Relaxed surfaces of Th4NiN4 (P4/nmm)

Miller indices refer to the conventional cell with roughly a = 3.6 Å, c = 22.8 Å. A slab's termination, or an adsorbate's site, needn't be the most stable one. Unless it was free, the lattice is the bulk crystal's, which may come from another functional.

A (001) slab (8 N, 2 Ni and 8 Th atoms), relaxed in r2SCAN with the first 10 atoms held:
18
Lattice="3.6223 0 0 0 3.6223 0 0 0 36.0299" pbc="T T F"
Ni 0.906 0.906 12.213
Ni 2.717 2.717 13.364
Th 0.906 0.906 14.985
N 2.717 2.717 15.381
N 0.906 0.906 17.729
Th 2.717 2.717 17.767
Th 0.906 0.906 20.417
N 2.717 2.717 20.359
N 0.906 0.906 23.04
Th 2.717 2.717 22.966
Th 0.906 0.906 7.913
N 2.717 2.717 8.069
N 0.906 0.906 10.151
Th 2.717 2.717 10.623
Th 0.906 0.906 25.565
N 2.717 2.717 25.639
Th 2.717 2.717 28.112
N 0.906 0.906 28.165

A (110) slab (32 N, 8 Ni and 32 Th atoms), relaxed in r2SCAN with the first 36 atoms held:
72
Lattice="5.1228 0 0 0 23.0013 0 0 0 23.3041" pbc="T T F"
Ni 2.561 0.575 10.371
Th 0 2.197 10.371
N 2.561 2.593 10.371
N 0 4.94 10.371
Th 2.561 4.979 10.371
Th 0 7.629 10.371
N 2.561 7.57 10.371
Th 2.561 10.177 10.371
N 0 10.252 10.371
N 2.561 12.75 10.371
Th 0 12.824 10.371
N 0 15.431 10.371
Th 2.561 15.373 10.371
Th 0 18.023 10.371
N 2.561 18.061 10.371
N 0 20.409 10.371
Th 2.561 20.805 10.371
Ni 0 22.426 10.371
Ni 0 0.575 12.933
Th 2.561 2.197 12.933
N 0 2.593 12.933
N 2.561 4.94 12.933
Th 0 4.979 12.933
N 0 7.57 12.933
Th 2.561 7.629 12.933
Th 0 10.177 12.933
N 2.561 10.252 12.933
N 0 12.75 12.933
Th 2.561 12.824 12.933
Th 0 15.373 12.933
N 2.561 15.431 12.933
Th 2.561 18.023 12.933
N 0 18.061 12.933
N 2.561 20.409 12.933
Th 0 20.805 12.933
Ni 2.561 22.426 12.933
N 0 7.632 7.812
N 2.561 10.181 7.789
N 0 12.821 7.789
N 2.561 15.369 7.812
Th 2.561 2.262 7.906
N 0 2.652 7.864
N 2.561 4.805 7.92
Th 0 4.966 7.87
Th 2.561 7.68 7.905
Th 0 10.195 7.883
Th 2.561 12.807 7.883
Th 0 15.321 7.905
Th 2.561 18.035 7.87
N 0 18.197 7.92
N 2.561 20.349 7.864
Th 0 20.739 7.906
Ni 0 0.644 8.243
Ni 2.561 22.357 8.243
Ni 2.561 0.644 15.061
Ni 0 22.357 15.061
Th 0 2.262 15.398
N 2.561 2.652 15.44
N 0 4.805 15.384
Th 2.561 4.966 15.435
Th 0 7.68 15.399
Th 2.561 10.195 15.421
Th 0 12.807 15.421
Th 2.561 15.321 15.399
Th 0 18.035 15.435
N 2.561 18.197 15.384
N 0 20.349 15.44
Th 2.561 20.739 15.398
N 2.561 7.632 15.492
N 0 10.181 15.515
N 2.561 12.821 15.515
N 0 15.369 15.492

A (111) slab (40 N, 10 Ni and 40 Th atoms), relaxed in r2SCAN with the first 34 atoms held:
90
Lattice="5.1228 0 0 2.5614 23.1434 0 0 0 28.0614" pbc="T T F"
N 5.123 19.858 11.777
Th 2.561 20.252 11.82
Ni 5.123 21.863 12
Ni 2.561 23.006 12.127
Th 2.561 1.474 12.307
N 5.123 1.868 12.35
N 2.561 4.201 12.61
Th 5.123 4.239 12.614
N 5.123 6.815 12.901
Th 2.561 6.873 12.908
Th 5.123 9.406 13.19
N 2.561 9.48 13.198
Th 2.561 12.037 13.483
N 5.123 11.963 13.475
N 2.561 14.628 13.771
Th 5.123 14.57 13.765
Th 2.561 17.203 14.058
N 5.123 17.241 14.062
N 2.561 19.575 14.322
Th 5.123 19.968 14.366
Ni 2.561 21.58 14.545
Ni 5.123 22.723 14.673
Th 5.123 1.191 14.852
N 2.561 1.584 14.896
N 5.123 3.918 15.156
Th 2.561 3.956 15.16
N 2.561 6.531 15.447
Th 5.123 6.59 15.453
Th 2.561 9.122 15.735
N 5.123 9.197 15.744
N 2.561 11.679 16.02
Th 5.123 11.753 16.028
Th 2.561 14.286 16.31
N 5.123 14.344 16.317
Th 2.561 7.622 7.769
N 5.123 7.858 8.001
Th 5.123 10.18 8.141
N 2.561 9.824 8.156
N 5.123 12.728 8.339
Th 2.561 12.704 8.513
Th 5.123 15.117 8.747
N 2.561 15.19 8.678
Th 2.561 17.792 8.995
N 5.123 17.917 9.113
N 2.561 20.089 9.272
Th 5.123 20.463 9.37
Th 5.123 1.782 9.846
N 2.561 2.136 9.862
Ni 2.561 22.025 9.892
Ni 2.561 0.125 10.026
N 2.561 7.156 10.048
Th 2.561 4.409 10.079
N 5.123 4.238 10.177
Th 5.123 7.114 10.313
N 5.123 9.706 10.525
Th 2.561 9.768 10.68
N 2.561 12.29 10.943
Th 5.123 12.329 10.959
N 5.123 14.939 11.167
Th 2.561 14.856 11.256
N 2.561 17.518 11.386
Th 5.123 17.473 11.55
Th 5.123 16.872 16.573
N 2.561 16.922 16.712
Th 2.561 19.656 16.824
Ni 5.123 21.275 16.881
N 5.123 19.24 16.988
Ni 2.561 22.457 17.067
Th 2.561 0.871 17.273
N 5.123 1.316 17.498
Th 5.123 3.734 17.794
N 5.123 6.398 17.939
N 2.561 3.713 18.016
Th 2.561 6.435 17.974
Th 5.123 8.918 18.226
N 2.561 8.894 18.298
Th 2.561 11.479 18.499
N 5.123 11.473 18.625
Th 5.123 13.955 18.756
N 2.561 14.006 18.88
N 5.123 16.823 19.049
Th 2.561 16.637 19.11
Ni 2.561 20.979 19.066
Ni 5.123 22.16 19.166
N 2.561 18.943 19.308
Th 5.123 19.314 19.345
Th 5.123 0.556 19.787
N 2.561 0.976 19.86
N 5.123 2.891 20.054
Th 2.561 3.126 20.259

A (112) slab (40 N, 10 Ni and 40 Th atoms), relaxed in r2SCAN with the first 34 atoms held:
90
Lattice="5.1228 0 0 0 23.5648 0 0 0 27.7851" pbc="T T F"
N 2.561 10.496 11.664
Th 0 10.569 11.68
Th 2.561 23.203 11.87
N 0 0.025 11.956
N 0 13.113 12.247
Th 2.561 13.056 12.234
N 2.561 2.316 12.466
Th 0 2.354 12.475
Th 0 15.643 12.81
N 2.561 15.68 12.819
N 0 4.883 13.038
Th 2.561 4.94 13.051
N 0 17.972 13.329
Th 2.561 18.358 13.415
Th 0 7.428 13.605
N 2.561 7.501 13.621
Ni 0 19.941 13.768
Ni 2.561 21.064 14.018
N 0 9.939 14.164
Th 2.561 10.012 14.18
Th 0 22.646 14.37
N 2.561 23.033 14.456
Th 0 12.499 14.734
N 2.561 12.556 14.747
N 0 1.76 14.967
Th 2.561 1.797 14.975
N 0 15.123 15.319
Th 2.561 15.086 15.31
N 2.561 4.327 15.538
Th 0 4.384 15.551
N 2.561 17.415 15.829
Th 0 17.801 15.915
N 0 6.944 16.121
Th 2.561 6.871 16.105
Th 0 17.007 7.815
Th 2.561 6.179 8.023
N 2.561 17.213 8.036
N 0 6.394 8.262
N 0 19.101 8.438
Th 2.561 19.501 8.546
N 2.561 8.339 8.638
Th 0 8.681 8.634
N 0 11.152 9.146
Th 2.561 11.16 9.281
Ni 0 20.963 9.348
Th 0 0.214 9.459
N 2.561 0.548 9.508
Ni 2.561 22.086 9.526
Th 0 13.513 9.758
N 2.561 13.543 9.751
N 0 2.586 10.049
Th 2.561 2.786 9.966
N 0 16.212 9.991
Th 2.561 16.148 10.206
N 2.561 5.509 10.256
Th 0 5.437 10.499
N 2.561 18.509 10.745
N 0 8.002 10.957
Th 0 18.911 11.029
Th 2.561 8.024 11.145
Ni 2.561 20.44 11.395
Ni 0 21.599 11.698
Ni 2.561 19.405 16.087
Ni 0 20.564 16.39
Th 0 9.416 16.64
N 2.561 9.437 16.828
Th 2.561 22.094 16.756
N 0 22.496 17.04
Th 2.561 12.003 17.287
N 0 11.931 17.529
Th 0 1.291 17.579
N 2.561 14.854 17.737
N 2.561 1.228 17.794
Th 0 14.653 17.819
N 0 3.897 18.034
Th 2.561 3.927 18.027
N 0 16.892 18.277
Th 2.561 17.226 18.326
Ni 0 18.919 18.259
Ni 2.561 20.041 18.437
Th 0 6.28 18.504
N 2.561 6.288 18.639
N 0 9.101 19.147
Th 2.561 8.758 19.151
Th 0 21.503 19.239
N 2.561 21.904 19.347
N 2.561 11.046 19.523
N 0 0.227 19.749
Th 0 11.261 19.762
Th 2.561 0.433 19.97
